Crystal record: RbSnTe2S (P-1)

The starting structure is a guess, made by putting other elements into another crystal's structure, and relaxing or resizing it with learned potentials.

Structure relaxed by r2SCAN in our DFT code. Relaxed separately: the hybrid HSE06 (our DFT code) and PBEsol (our DFT code).

Computing times, on virtual CPUs of a shared AMD EPYC server
Method | k-points | One run
r2SCAN (our DFT code) | 4×4×4 | 2.2 min on 1 CPU
r2SCAN (VASP) | 4×4×4 | not given
PBEsol (our DFT code) | 4×4×4 | 84 s on 1 CPU
LAK (VASP) | 4×4×4 | not given
HSE06 (our DFT code) | 4×4×4 | 2.4 min on 4 CPUs
HISS (our DFT code) | 2×2×2 | 78 s on 1 CPU
One run is the wall time to compute the 10-atom cell from scratch, at fixed geometry with those k-points, plus any analysis of its bands, orbitals and charges, which differs between methods. Semilocal runs correct the energies, forces and stresses of HISS (our DFT code) for a coarse k-mesh, and a single run's time leaves them out.

Spin-orbit coupling is left out of the properties listed below, though the crystal holds Te. The formation energy's elemental references include the S8 molecule.

The crystal is triclinic (P-1). Its primitive cell in JSON:
{"lattice_angstrom": [[7.5985, -0.0605, -0.0364], [-3.0972, 6.9758, 0.0121], [-2.3727, -2.4013, 7.1161]], "species": ["S", "S", "Rb", "Rb", "Sn", "Sn", "Te", "Te", "Te", "Te"], "fractional": [[0.4812, 0.2121, 0.4476], [0.5188, 0.7879, 0.5524], [0.1556, 0.362, 0.1958], [0.8444, 0.638, 0.8042], [0.2857, 0.9396, 0.5554], [0.7143, 0.0604, 0.4446], [0.1166, 0.331, 0.6862], [0.8834, 0.669, 0.3138], [0.3826, 0.1018, 0.9327], [0.6174, 0.8982, 0.0673]]}

Property | r2SCAN | HSE06 | PBEsol
Band gap (eV) | 1.13 | 1.75 | 0.49
Formation energy (eV/atom) | −0.687 | −0.641 | −0.549
Volume per atom (Å³) | 37.52 | 39.25 | 34.66
Bulk modulus (GPa) | n/a | n/a | 15

In r2SCAN the gap is indirect; the valence edge is mainly Te p; the conduction edge is mainly Te p and Sn s.

At 0 K, PBEsol finds no imaginary vibration at the zone centre, though the machine-learned potential PET-MAD-S 1.6 finds a vibration that is very soft or unstable.